Relaxed surfaces of PtS2 (R-3m)

Miller indices refer to the conventional cell with roughly a = 3.5 Å, c = 17.4 Å. A slab's termination, or an adsorbate's site, needn't be the most stable one. Unless it was free, the lattice is the bulk crystal's, which may come from another functional.

A (0001) slab (3 Pt and 6 S atoms), relaxed in r2SCAN+D4:
9
Lattice="3.532 0 0 -1.766 3.0588 0 0 0 27.7938" pbc="T T F"
S 0 0 7.117
Pt 0 2.039 8.361
S 1.766 1.02 9.598
S 0 2.039 12.658
Pt 1.766 1.02 13.897
S 0 0 15.136
S 1.766 1.02 18.195
Pt 0 0 19.432
S 0 2.039 20.677
